Relaxed structures from a DFT study of the coincidence interface of Al(111) with N-terminated TiN(111)

They can include metastable forms and reference structures, such as a clean host or a free molecule. Learned potentials proposed many of the starting structures, and made any amorphous part.

A periodic cell (Al76N48Ti36), relaxed in r2SCAN with the first 37 atoms held:
160
Lattice="9.8873 2.4465 0 -7.0623 7.3394 0 0 0 21.6104" pbc="T T T"
Al 0.417 1.694 0.559
Al 8.34 2.145 0.554
Al -2.353 2.449 0.637
Al 5.495 2.874 0.559
Al -0.375 4.522 0.554
Al -3.085 5.225 0.559
Al 4.749 5.572 0.554
Al 2.92 2.392 1.159
Al 2.065 4.972 1.201
Al -4.941 7.044 1.159
Al 0.447 7.147 1.201
Al 3.14 7.46 1.201
Al -2.215 7.696 1.159
Ti -1.166 1.237 19.753
Ti 0.949 3.284 19.815
Ti -1.897 4.083 19.753
Ti 5.89 4.473 19.753
Ti 5.159 7.337 19.815
Ti -0.456 8.957 19.815
Ti 3.726 2.45 19.876
Ti 3.013 5.271 19.876
Ti 0.233 6.176 19.876
Ti -2.567 6.969 19.876
Ti -5.394 7.713 19.876
Ti 2.406 8.132 19.876
N -0.013 0.092 21.118
N 4.997 1.278 21.106
N 2.047 2.06 21.106
N 4.323 4.047 21.118
N 1.311 4.879 21.083
N -1.483 5.654 21.118
N -4.217 6.454 21.106
N 3.597 6.854 21.083
N 0.744 7.846 21.083
N -0.745 2.883 21.188
N 7.105 3.286 21.188
N 6.354 6.071 21.188
Al -0.959 1.56 2.983
Al -2.249 4.074 2.981
Al 6.109 4.145 2.984
Al 0.5 4.018 3.161
Al 4.779 6.558 3.152
Al 0.456 8.987 3.165
Al 1.825 1.54 3.343
Al 4.706 1.75 3.335
Al 3.333 4.086 3.319
Al -3.622 6.49 3.332
Al -0.916 6.51 3.333
Al 3.316 8.97 3.336
Al 1.908 6.522 3.434
Al -0.915 3.251 5.45
Al 7.583 3.283 5.446
Al 6.19 5.697 5.442
Al 0.494 0.822 5.585
Al 1.908 3.266 5.553
Al 4.782 3.28 5.574
Al -5.122 5.684 5.563
Al -2.312 5.676 5.584
Al 0.499 5.68 5.601
Al 3.371 5.705 5.589
Al -3.721 8.151 5.587
Al -0.885 8.169 5.554
Al 1.915 8.173 5.607
Al -2.291 2.448 7.798
Al 0.529 2.461 7.849
Al 3.358 2.446 7.872
Al 6.199 2.433 7.851
Al 9.007 2.452 7.876
Al -3.713 4.869 7.871
Al -0.894 4.887 7.865
Al 1.947 4.899 7.896
Al 4.778 4.89 7.866
Al -5.12 7.334 7.878
Al -2.294 7.331 7.878
Al 0.53 7.333 7.911
Al 3.353 7.326 7.911
Al 1.959 1.628 10.138
Al 4.807 1.642 10.141
Al -0.827 1.684 10.103
Al 6.243 4.044 10.087
Al 0.467 4.138 10.138
Al 3.317 4.021 10.162
Al -2.301 4.071 10.166
Al 4.783 6.402 10.186
Al -3.689 6.479 10.155
Al 1.932 6.519 10.233
Al -0.909 6.592 10.202
Al 3.46 8.927 10.181
Al 0.647 9.017 10.163
Al 6.57 1.636 12.537
Al 3.738 2.471 12.514
Al 3.038 5.339 12.525
Al -5.433 7.711 12.521
Al 2.32 8.139 12.527
Al -1.193 1.266 12.618
Al 0.863 3.234 12.571
Al 5.876 4.587 12.595
Al -4.671 4.879 12.588
Al 0.196 6.085 12.572
Al -2.512 6.875 12.555
N 4.932 1.235 13.52
N 2.117 2.031 13.519
N 7.041 3.279 13.518
N 4.219 4.089 13.525
N 1.403 4.886 13.531
N -4.234 6.527 13.519
N 0.696 7.755 13.549
N 2.81 9.774 13.535
N 3.507 6.946 13.553
N -0.646 2.78 13.662
N -1.382 5.795 13.665
N 6.255 6.113 13.658
Ti -2.343 2.521 14.893
Ti -0.296 4.474 14.893
Ti -3.023 5.268 14.893
Ti 0.487 1.62 14.982
Ti 5.404 2.862 14.958
Ti 2.579 3.675 14.955
Ti 4.672 5.716 14.985
Ti 1.867 6.529 14.976
Ti -0.937 7.355 14.98
Ti -3.762 8.151 14.953
Ti 3.988 8.559 14.966
Ti 1.178 9.374 14.971
N -1.177 1.227 16.126
N 6.589 1.653 16.149
N 3.757 2.445 16.136
N 0.935 3.267 16.133
N -1.885 4.092 16.135
N 5.876 4.489 16.124
N -4.708 4.898 16.135
N 0.228 6.118 16.143
N -2.594 6.937 16.135
N -5.396 7.733 16.15
N 3.029 5.297 16.157
N 2.352 8.153 16.152
Ti -0.719 2.856 17.345
Ti 6.359 6.11 17.344
Ti 4.944 1.245 17.394
Ti 2.121 2.029 17.391
Ti 7.062 3.278 17.351
Ti 4.21 4.072 17.383
Ti 1.4 4.892 17.384
Ti -1.415 5.723 17.365
Ti -4.235 6.523 17.386
Ti 3.519 6.925 17.392
Ti -7.045 7.325 17.386
Ti 0.709 7.772 17.395
N 0.482 1.628 18.612
N 8.26 2.043 18.62
N -2.355 2.452 18.583
N 5.403 2.855 18.616
N 2.575 3.665 18.625
N -0.246 4.507 18.618
N -3.061 5.314 18.615
N 4.692 5.695 18.615
N -5.874 6.11 18.626
N 1.876 6.526 18.647
N -0.945 7.351 18.621
N -3.764 8.154 18.642

A periodic cell (Al76N48Ti36), relaxed in r2SCAN with the first 37 atoms held:
160
Lattice="9.8873 2.4465 0 -7.0623 7.3394 0 0 0 21.6104" pbc="T T T"
Al 0.417 1.694 0.559
Al 8.34 2.145 0.554
Al -2.353 2.449 0.637
Al 5.495 2.874 0.559
Al -0.375 4.522 0.554
Al -3.085 5.225 0.559
Al 4.749 5.572 0.554
Al 2.92 2.392 1.159
Al 2.065 4.972 1.201
Al -4.941 7.044 1.159
Al 0.447 7.147 1.201
Al 3.14 7.46 1.201
Al -2.215 7.696 1.159
Ti -1.166 1.237 19.753
Ti 0.949 3.284 19.815
Ti -1.897 4.083 19.753
Ti 5.89 4.473 19.753
Ti 5.159 7.337 19.815
Ti -0.456 8.957 19.815
Ti 3.726 2.45 19.876
Ti 3.013 5.271 19.876
Ti 0.233 6.176 19.876
Ti -2.567 6.969 19.876
Ti -5.394 7.713 19.876
Ti 2.406 8.132 19.876
N -0.013 0.092 21.118
N 4.997 1.278 21.106
N 2.047 2.06 21.106
N 4.323 4.047 21.118
N 1.311 4.879 21.083
N -1.483 5.654 21.118
N -4.217 6.454 21.106
N 3.597 6.854 21.083
N 0.744 7.846 21.083
N -0.745 2.883 21.188
N 7.105 3.286 21.188
N 6.354 6.071 21.188
Al -1.012 1.572 2.984
Al -2.306 4.078 2.985
Al 6.047 4.149 2.985
Al 0.447 4.035 3.154
Al 4.718 6.552 3.163
Al 0.391 8.993 3.158
Al 1.761 1.552 3.328
Al 4.648 1.749 3.34
Al 3.271 4.08 3.335
Al -3.679 6.497 3.345
Al -0.966 6.517 3.326
Al 3.256 8.983 3.323
Al 1.854 6.526 3.432
Al -1.018 3.259 5.44
Al 6.082 5.708 5.447
Al 7.48 3.288 5.459
Al 0.401 0.831 5.586
Al 3.244 0.823 5.586
Al 1.81 3.265 5.555
Al 4.678 3.276 5.589
Al -5.227 5.697 5.554
Al -2.4 5.687 5.582
Al 0.406 5.69 5.6
Al 3.269 5.713 5.603
Al -0.986 8.171 5.565
Al 1.817 8.192 5.597
Al 6.075 2.434 7.844
Al 0.379 2.494 7.841
Al 7.442 4.919 7.783
Al 3.217 2.449 7.879
Al 8.89 2.479 7.866
Al -3.88 4.909 7.86
Al -1.04 4.91 7.882
Al 1.8 4.906 7.906
Al 4.631 4.881 7.857
Al -2.438 7.327 7.893
Al 3.222 7.345 7.903
Al -5.227 7.35 7.89
Al 0.418 7.35 7.897
Al 4.584 1.586 10.14
Al 1.713 1.653 10.134
Al -1.089 1.778 10.064
Al 6.038 3.985 10.068
Al -2.581 4.245 10.1
Al 3.116 3.999 10.185
Al 0.258 4.196 10.185
Al 4.603 6.36 10.153
Al 1.815 6.53 10.225
Al -1.04 6.669 10.183
Al 3.426 8.932 10.164
Al 0.589 9.046 10.164
Al 3.753 2.479 12.514
Al 0.968 3.259 12.531
Al -4.694 4.881 12.51
Al 3.061 5.33 12.52
Al 0.278 6.098 12.519
Al -2.523 6.944 12.469
Al -5.432 7.735 12.498
Al 2.33 8.125 12.508
Al -0.476 8.967 12.543
Al 8.698 3.641 12.569
Al -1.817 4.081 12.557
Al 5.882 4.511 12.579
N -4.206 6.528 13.402
N 4.953 1.228 13.52
N 2.13 2.037 13.52
N -0.688 2.842 13.531
N 7.061 3.263 13.533
N -3.508 3.675 13.522
N 4.248 4.091 13.534
N 1.434 4.889 13.547
N -1.384 5.702 13.532
N 3.539 6.941 13.534
N 0.707 7.739 13.545
N 2.822 9.779 13.511
Ti -3.055 5.313 14.941
Ti -5.884 6.116 14.942
Ti -3.751 8.15 14.938
Ti 0.491 1.634 14.96
Ti -2.346 2.449 14.969
Ti 5.419 2.844 14.964
Ti 2.603 3.677 14.96
Ti -0.212 4.494 14.97
Ti 4.702 5.716 14.968
Ti 1.893 6.525 14.969
Ti -0.931 7.331 14.955
Ti 1.189 9.365 14.966
N -1.16 1.217 16.13
N 3.767 2.437 16.136
N 0.952 3.262 16.142
N -1.876 4.093 16.127
N 5.881 4.484 16.131
N -4.701 4.899 16.132
N 3.062 5.302 16.15
N 0.246 6.123 16.15
N -2.585 6.939 16.134
N -5.398 7.745 16.13
N 2.369 8.152 16.145
N -0.464 8.968 16.14
Ti -3.52 3.666 17.349
Ti 4.948 1.228 17.384
Ti 2.121 2.035 17.382
Ti -0.71 2.852 17.355
Ti 7.072 3.273 17.351
Ti 4.235 4.074 17.377
Ti 1.412 4.892 17.387
Ti -1.41 5.72 17.371
Ti -4.228 6.523 17.379
Ti 3.544 6.93 17.381
Ti -7.046 7.336 17.372
Ti 0.714 7.756 17.387
N 3.299 0.816 18.638
N 0.487 1.626 18.613
N -2.352 2.45 18.58
N 5.407 2.847 18.613
N 2.586 3.664 18.622
N -0.239 4.508 18.615
N -3.059 5.317 18.612
N 4.698 5.696 18.615
N -5.872 6.115 18.621
N 1.888 6.526 18.644
N -0.94 7.35 18.621
N 1.202 9.376 18.615

A periodic cell (Al78N48Ti36), relaxed in r2SCAN with the first 37 atoms held:
162
Lattice="9.8873 2.4465 0 -7.0623 7.3394 0 0 0 21.6104" pbc="T T T"
Al 0.417 1.694 0.559
Al 8.34 2.145 0.554
Al -2.353 2.449 0.637
Al 5.495 2.874 0.559
Al -0.375 4.522 0.554
Al -3.085 5.225 0.559
Al 4.749 5.572 0.554
Al 2.92 2.392 1.159
Al 2.065 4.972 1.201
Al -4.941 7.044 1.159
Al 0.447 7.147 1.201
Al 3.14 7.46 1.201
Al -2.215 7.696 1.159
Ti -1.166 1.237 19.753
Ti 0.949 3.284 19.815
Ti -1.897 4.083 19.753
Ti 5.89 4.473 19.753
Ti 5.159 7.337 19.815
Ti -0.456 8.957 19.815
Ti 3.726 2.45 19.876
Ti 3.013 5.271 19.876
Ti 0.233 6.176 19.876
Ti -2.567 6.969 19.876
Ti -5.394 7.713 19.876
Ti 2.406 8.132 19.876
N -0.013 0.092 21.118
N 4.997 1.278 21.106
N 2.047 2.06 21.106
N 4.323 4.047 21.118
N 1.311 4.879 21.083
N -1.483 5.654 21.118
N -4.217 6.454 21.106
N 3.597 6.854 21.083
N 0.744 7.846 21.083
N -0.745 2.883 21.188
N 7.105 3.286 21.188
N 6.354 6.071 21.188
Al -0.885 1.279 2.731
Al -2.301 4.281 2.76
Al 6.127 4.141 2.99
Al 0.437 4.012 3.235
Al 4.776 6.541 3.181
Al 0.433 8.932 3.218
Al 3.345 4.099 3.315
Al 1.806 1.544 3.355
Al 4.689 1.748 3.356
Al -3.662 6.535 3.393
Al -0.93 6.546 3.36
Al 1.91 6.511 3.424
Al 3.364 8.912 3.391
Al -1.725 2.709 4.558
Al 2.05 3.245 5.539
Al 0.378 0.944 5.61
Al 4.724 3.233 5.626
Al -2.31 5.535 5.606
Al -5.161 5.703 5.609
Al 3.291 5.71 5.63
Al 5.933 5.673 5.649
Al 0.538 5.89 5.614
Al -3.776 8.111 5.626
Al -1.001 8.106 5.606
Al 1.941 8.199 5.622
Al 7.438 3.039 5.688
Al -0.358 3.626 6.269
Al -2.306 2.451 7.85
Al 3.333 2.445 7.926
Al 6.124 2.419 7.948
Al 8.997 2.438 7.945
Al -3.79 4.869 7.916
Al 1.822 4.883 7.934
Al 4.68 4.857 7.949
Al -5.15 7.287 7.909
Al -2.377 7.381 7.911
Al 3.298 7.306 7.958
Al 0.506 7.395 7.966
Al 0.653 2.321 8.128
Al -1.027 5.12 8.167
Al -2.452 4.022 10.148
Al 6.168 4.014 10.101
Al -0.877 1.684 10.152
Al 4.735 1.674 10.195
Al 3.182 4.005 10.222
Al 4.674 6.352 10.22
Al -3.72 6.472 10.173
Al 3.445 8.906 10.24
Al 0.659 9.044 10.23
Al 1.966 1.573 10.266
Al 0.337 4.199 10.264
Al 1.892 6.528 10.284
Al -0.932 6.743 10.3
Al 3.738 2.475 12.549
Al 3.057 5.345 12.548
Al 2.321 8.126 12.55
Al 0.961 3.236 12.574
Al 8.682 3.624 12.615
Al -1.825 4.076 12.612
Al 5.861 4.531 12.592
Al -4.705 4.918 12.56
Al 0.278 6.096 12.562
Al -2.549 6.935 12.551
Al -5.434 7.706 12.568
Al -0.497 8.953 12.558
N 4.934 1.224 13.558
N 2.121 2.032 13.576
N -0.699 2.834 13.568
N 7.04 3.263 13.553
N -3.518 3.685 13.554
N 4.238 4.093 13.556
N 1.428 4.884 13.581
N -1.398 5.698 13.572
N -4.23 6.528 13.555
N 3.532 6.945 13.581
N 0.696 7.738 13.583
N 2.809 9.776 13.569
Ti 3.297 0.817 14.981
Ti 0.48 1.632 14.991
Ti 5.412 2.846 14.979
Ti 2.597 3.68 14.984
Ti -0.219 4.491 14.997
Ti 7.53 4.892 14.993
Ti -3.066 5.308 14.985
Ti 4.699 5.718 14.99
Ti 1.886 6.524 14.997
Ti -0.936 7.331 14.984
Ti 3.991 8.56 14.985
Ti 1.174 9.36 14.994
N 5.873 4.482 16.15
N -1.169 1.215 16.15
N 3.762 2.442 16.159
N 0.948 3.262 16.163
N -1.88 4.089 16.15
N -4.709 4.897 16.161
N 3.057 5.302 16.169
N 0.239 6.121 16.17
N -2.59 6.939 16.159
N -5.406 7.745 16.16
N 2.356 8.151 16.171
N -0.474 8.968 16.161
Ti 4.944 1.229 17.399
Ti 2.115 2.037 17.4
Ti -0.716 2.853 17.368
Ti 7.066 3.272 17.366
Ti -3.524 3.663 17.367
Ti 4.23 4.073 17.387
Ti 1.406 4.892 17.402
Ti -1.413 5.719 17.389
Ti -4.232 6.523 17.398
Ti 3.538 6.927 17.399
Ti -7.052 7.336 17.39
Ti 0.709 7.755 17.399
N 3.296 0.817 18.648
N 0.484 1.627 18.623
N -2.354 2.448 18.591
N 5.404 2.848 18.622
N 2.585 3.665 18.631
N -0.241 4.507 18.625
N -3.061 5.316 18.622
N 4.695 5.695 18.624
N -5.877 6.115 18.631
N -0.943 7.349 18.63
N 1.198 9.375 18.624
N 1.884 6.525 18.652

A periodic cell (Al78N48Ti36), relaxed in r2SCAN with the first 37 atoms held:
162
Lattice="9.8873 2.4465 0 -7.0623 7.3394 0 0 0 21.6104" pbc="T T T"
Al 0.417 1.694 0.559
Al 8.34 2.145 0.554
Al -2.353 2.449 0.637
Al 5.495 2.874 0.559
Al -0.375 4.522 0.554
Al -3.085 5.225 0.559
Al 4.749 5.572 0.554
Al 2.92 2.392 1.159
Al 2.065 4.972 1.201
Al -4.941 7.044 1.159
Al 0.447 7.147 1.201
Al 3.14 7.46 1.201
Al -2.215 7.696 1.159
Ti -1.166 1.237 19.753
Ti 0.949 3.284 19.815
Ti -1.897 4.083 19.753
Ti 5.89 4.473 19.753
Ti 5.159 7.337 19.815
Ti -0.456 8.957 19.815
Ti 3.726 2.45 19.876
Ti 3.013 5.271 19.876
Ti 0.233 6.176 19.876
Ti -2.567 6.969 19.876
Ti -5.394 7.713 19.876
Ti 2.406 8.132 19.876
N -0.013 0.092 21.118
N 4.997 1.278 21.106
N 2.047 2.06 21.106
N 4.323 4.047 21.118
N 1.311 4.879 21.083
N -1.483 5.654 21.118
N -4.217 6.454 21.106
N 3.597 6.854 21.083
N 0.744 7.846 21.083
N -0.745 2.883 21.188
N 7.105 3.286 21.188
N 6.354 6.071 21.188
Al -2.146 4.051 2.879
Al 6.05 4.371 2.915
Al -4.419 5.11 2.865
Al -1.153 1.55 2.968
Al 0.37 9.022 3.134
Al 1.4 1.555 3.241
Al 4.878 2.073 3.207
Al 0.339 4.125 3.204
Al 3.883 5.821 3.201
Al -1.109 6.545 3.294
Al 3.085 8.948 3.353
Al 2.863 3.636 3.479
Al 1.511 6.605 3.541
Al -3.611 7.326 3.485
Al 5.778 5.801 5.333
Al -1.286 3.321 5.447
Al 7.192 3.357 5.399
Al -5.468 5.783 5.548
Al -2.694 5.752 5.484
Al -1.264 8.228 5.543
Al 0.106 0.906 5.59
Al 4.415 3.364 5.64
Al 1.555 8.276 5.642
Al 2.916 1.006 5.745
Al 1.473 3.338 5.696
Al 0.113 5.759 5.662
Al 2.934 5.765 5.704
Al 5.801 2.507 7.841
Al -4.122 4.975 7.842
Al 7.159 4.989 7.763
Al 0.091 2.547 7.917
Al 8.604 2.558 7.862
Al -1.312 4.97 7.894
Al 4.368 4.979 7.891
Al -5.53 7.417 7.904
Al -2.684 7.4 7.879
Al 0.135 7.415 7.907
Al 2.959 7.427 7.914
Al 2.946 2.55 7.964
Al 1.522 4.977 7.994
Al 4.38 1.668 10.128
Al -1.383 1.805 10.088
Al 5.756 4.095 10.062
Al -2.791 4.21 10.115
Al 0.227 9.094 10.112
Al 1.436 1.726 10.178
Al 2.891 4.053 10.237
Al 0.011 4.24 10.243
Al 4.362 6.51 10.162
Al -4.116 6.615 10.156
Al 1.61 6.61 10.247
Al -1.241 6.688 10.193
Al 3.009 9.061 10.161
Al 3.737 2.505 12.541
Al 0.967 3.272 12.531
Al -1.816 4.071 12.543
Al -4.683 4.899 12.524
Al 3.043 5.344 12.534
Al 0.233 6.096 12.523
Al -2.583 6.941 12.518
Al -5.425 7.728 12.513
Al 2.318 8.111 12.54
Al 8.715 3.64 12.576
Al 5.889 4.509 12.587
Al -0.502 8.959 12.572
N 4.93 1.232 13.532
N 2.124 2.039 13.539
N -0.689 2.839 13.541
N 7.058 3.26 13.537
N -3.514 3.675 13.527
N 4.24 4.102 13.546
N -1.412 5.701 13.547
N -4.236 6.525 13.528
N 2.82 9.775 13.534
N 1.415 4.898 13.563
N 3.531 6.944 13.551
N 0.687 7.743 13.554
Ti 3.3 0.819 14.961
Ti 0.488 1.637 14.967
Ti -2.35 2.447 14.972
Ti 5.41 2.849 14.975
Ti 2.592 3.681 14.971
Ti -0.224 4.492 14.976
Ti -3.06 5.305 14.961
Ti 4.694 5.717 14.973
Ti 1.875 6.525 14.98
Ti -0.943 7.331 14.968
Ti 3.997 8.564 14.959
Ti 1.176 9.369 14.977
N -1.166 1.217 16.137
N 3.76 2.444 16.149
N 0.945 3.264 16.15
N -1.881 4.089 16.138
N 5.876 4.485 16.137
N -4.709 4.898 16.144
N -2.593 6.938 16.146
N -5.406 7.746 16.145
N -0.472 8.969 16.148
N 3.055 5.305 16.157
N 0.236 6.123 16.158
N 2.359 8.152 16.153
Ti 4.944 1.23 17.392
Ti 2.115 2.037 17.392
Ti -0.716 2.853 17.356
Ti 7.066 3.273 17.359
Ti -3.525 3.664 17.356
Ti 4.23 4.075 17.381
Ti 1.407 4.893 17.392
Ti -1.413 5.721 17.379
Ti -4.234 6.522 17.388
Ti 3.536 6.929 17.391
Ti -7.053 7.336 17.379
Ti 0.709 7.757 17.392
N 3.296 0.817 18.642
N 0.483 1.627 18.616
N -2.354 2.449 18.585
N 5.404 2.849 18.616
N 2.583 3.665 18.625
N -0.241 4.506 18.618
N -3.061 5.316 18.616
N 4.695 5.696 18.619
N -5.876 6.115 18.625
N 1.883 6.527 18.646
N -0.942 7.35 18.625
N 1.198 9.376 18.619

A slab (Al77N48Ti36), relaxed in r2SCAN with the first 37 atoms held:
161
Lattice="9.8873 2.4465 0 -7.0623 7.3394 0 0 0 33.6539" pbc="T T F"
Ti -1.166 1.237 12.732
Ti -1.897 4.083 12.732
Ti 5.89 4.473 12.732
Ti 0.949 3.284 12.794
Ti 5.159 7.337 12.794
Ti -0.456 8.957 12.794
Ti 3.726 2.45 12.855
Ti 3.013 5.271 12.855
Ti 0.233 6.176 12.855
Ti -2.567 6.969 12.855
Ti -5.394 7.713 12.855
Ti 2.406 8.132 12.855
N -0.013 0.092 14.096
N 4.997 1.278 14.085
N 2.047 2.06 14.085
N 4.323 4.047 14.096
N 1.311 4.879 14.062
N -1.483 5.654 14.096
N -4.217 6.454 14.085
N 3.597 6.854 14.062
N 0.744 7.846 14.062
N -0.745 2.883 14.167
N 7.105 3.286 14.167
N 6.354 6.071 14.167
Al 0.417 1.694 15.148
Al 8.34 2.145 15.144
Al 5.495 2.874 15.148
Al -0.375 4.522 15.144
Al -3.085 5.225 15.148
Al 4.749 5.572 15.144
Al -2.353 2.449 15.227
Al 2.92 2.392 15.748
Al -4.941 7.044 15.748
Al -2.215 7.696 15.748
Al 2.065 4.972 15.79
Al 0.447 7.147 15.79
Al 3.14 7.46 15.79
N 4.942 1.225 6.883
N 2.121 2.04 6.883
N -0.701 2.858 6.873
N 7.062 3.26 6.873
N -3.534 3.675 6.872
N 4.234 4.079 6.88
N 1.414 4.898 6.883
N -1.411 5.715 6.88
N -4.236 6.528 6.883
N 3.53 6.933 6.883
N -7.059 7.339 6.88
N 0.709 7.748 6.883
Ti -2.353 2.449 7.649
Ti 3.296 0.818 7.684
Ti 0.473 1.631 7.67
Ti 8.242 2.04 7.67
Ti 5.413 2.857 7.67
Ti 2.587 3.671 7.677
Ti -0.234 4.49 7.67
Ti -3.058 5.305 7.67
Ti 4.707 5.71 7.67
Ti -5.882 6.116 7.676
Ti 1.884 6.526 7.682
Ti -0.94 7.345 7.677
N -1.169 1.221 9.2
N 3.762 2.446 9.215
N 0.945 3.267 9.211
N -1.882 4.088 9.2
N 5.878 4.484 9.2
N -4.711 4.896 9.211
N 3.054 5.302 9.217
N 0.239 6.125 9.217
N -2.589 6.94 9.215
N -5.409 7.746 9.215
N 2.359 8.152 9.217
N -0.469 8.969 9.21
Ti -0.721 2.853 10.329
Ti 7.068 3.279 10.329
Ti -3.52 3.66 10.329
Ti 4.948 1.233 10.366
Ti 2.111 2.04 10.366
Ti 4.218 4.072 10.354
Ti 1.403 4.891 10.364
Ti -1.408 5.732 10.354
Ti -4.232 6.519 10.366
Ti 3.541 6.928 10.364
Ti -7.045 7.328 10.354
Ti 0.708 7.76 10.363
N 3.297 0.818 11.627
N 0.479 1.628 11.597
N -2.353 2.448 11.556
N 5.406 2.852 11.597
N 2.58 3.667 11.607
N -0.244 4.506 11.599
N -3.059 5.313 11.596
N 4.697 5.693 11.599
N -5.875 6.113 11.607
N 1.884 6.526 11.632
N -0.941 7.353 11.607
N 1.199 9.378 11.599
Al -0.985 1.555 17.561
Al -2.267 4.074 17.561
Al 6.08 4.148 17.563
Al 0.48 4.012 17.737
Al 4.756 6.556 17.738
Al 0.412 8.993 17.739
Al 1.79 1.533 17.917
Al 4.673 1.754 17.922
Al 3.303 4.083 17.912
Al -3.641 6.483 17.918
Al -0.938 6.509 17.913
Al 3.284 8.967 17.917
Al 1.882 6.52 18.022
Al -0.96 3.245 20.011
Al 7.527 3.283 20.015
Al 6.143 5.695 20.01
Al 1.856 3.252 20.13
Al -5.166 5.683 20.132
Al -0.934 8.172 20.139
Al 0.437 0.819 20.155
Al 4.73 3.276 20.158
Al -2.345 5.673 20.16
Al 0.451 5.678 20.178
Al 3.33 5.703 20.172
Al -3.77 8.148 20.164
Al 1.861 8.183 20.178
Al -2.347 2.447 22.407
Al 3.3 2.442 22.437
Al 6.147 2.447 22.45
Al 0.458 2.452 22.436
Al -3.778 4.875 22.442
Al -5.195 7.33 22.44
Al 8.936 2.46 22.468
Al -0.952 4.876 22.47
Al 1.887 4.874 22.464
Al 4.73 4.883 22.451
Al -2.356 7.327 22.458
Al 0.461 7.333 22.486
Al 3.287 7.33 22.463
Al 1.879 1.625 24.724
Al 4.741 1.616 24.703
Al -0.917 1.698 24.74
Al 3.335 4.005 24.722
Al -2.403 4.133 24.722
Al 0.466 4.09 24.728
Al 6.191 4.077 24.707
Al -3.843 6.511 24.726
Al 4.667 6.454 24.714
Al 3.273 8.947 24.718
Al -0.974 6.549 24.76
Al 1.865 6.468 24.751
Al 0.521 8.979 24.765
Al 3.453 2.229 27.044
Al 0.619 2.657 27.072
Al 8.226 3.158 27.146
Al 2.945 5.186 27.116
Al 0.189 5.599 27.086
Al -2.586 6.3 27.117
Al -5.439 7.316 27.058
Al 2.129 7.921 27.089
Al -0.864 8.459 27.08
Al -2.059 3.501 27.289
Al 5.551 4.123 27.294
Al 5.104 7.015 27.277
